Relaxed crystal structures

Ca2Hf2Ge2O (I4/mmm), relaxed in r2SCAN:
{"group": "I4/mmm", "cell": {"a": 4.297, "c": 15.888}, "sites": [["Hf", "4c", 0, 0.5, 0], ["Ca", "4e", 0, 0, 0.1752], ["Ge", "4e", 0, 0, 0.3765], ["O", "2a", 0, 0, 0]]}

Ca2Re2Si2B (I4/mmm), relaxed in r2SCAN:
{"group": "I4/mmm", "cell": {"a": 4.178, "c": 14.795}, "sites": [["Re", "4c", 0, 0.5, 0], ["Ca", "4e", 0, 0, 0.1704], ["Si", "4e", 0, 0, 0.3973], ["B", "2a", 0, 0, 0]]}

Ca2Os2Si2B (I4/mmm), relaxed in r2SCAN:
{"group": "I4/mmm", "cell": {"a": 4.136, "c": 14.733}, "sites": [["Os", "4c", 0, 0.5, 0], ["Ca", "4e", 0, 0, 0.1712], ["Si", "4e", 0, 0, 0.3971], ["B", "2a", 0, 0, 0]]}

Y2Re2Si2B (I4/mmm), relaxed in r2SCAN:
{"group": "I4/mmm", "cell": {"a": 4.163, "c": 14.385}, "sites": [["Re", "4c", 0, 0.5, 0], ["Y", "4e", 0, 0, 0.1708], ["Si", "4e", 0, 0, 0.3918], ["B", "2a", 0, 0, 0]]}

Na2Re2BAs2 (I4/mmm), relaxed in r2SCAN:
{"group": "I4/mmm", "cell": {"a": 4.164, "c": 14.542}, "sites": [["Re", "4c", 0, 0.5, 0], ["Na", "4e", 0, 0, 0.178], ["As", "4e", 0, 0, 0.3883], ["B", "2a", 0, 0, 0]]}

Ca2Os2Al2B (I4/mmm), relaxed in r2SCAN:
{"group": "I4/mmm", "cell": {"a": 4.208, "c": 15.388}, "sites": [["Os", "4c", 0, 0.5, 0], ["Ca", "4e", 0, 0, 0.169], ["Al", "4e", 0, 0, 0.4036], ["B", "2a", 0, 0, 0]]}

Ca2Ir2Zn2B (I4/mmm), relaxed in r2SCAN:
{"group": "I4/mmm", "cell": {"a": 4.117, "c": 15.497}, "sites": [["Ir", "4c", 0, 0.5, 0], ["Ca", "4e", 0, 0, 0.1693], ["Zn", "4e", 0, 0, 0.3919], ["B", "2a", 0, 0, 0]]}

Y2Os2Al2B (I4/mmm), relaxed in r2SCAN:
{"group": "I4/mmm", "cell": {"a": 4.183, "c": 14.844}, "sites": [["Os", "4c", 0, 0.5, 0], ["Y", "4e", 0, 0, 0.1703], ["Al", "4e", 0, 0, 0.3965], ["B", "2a", 0, 0, 0]]}
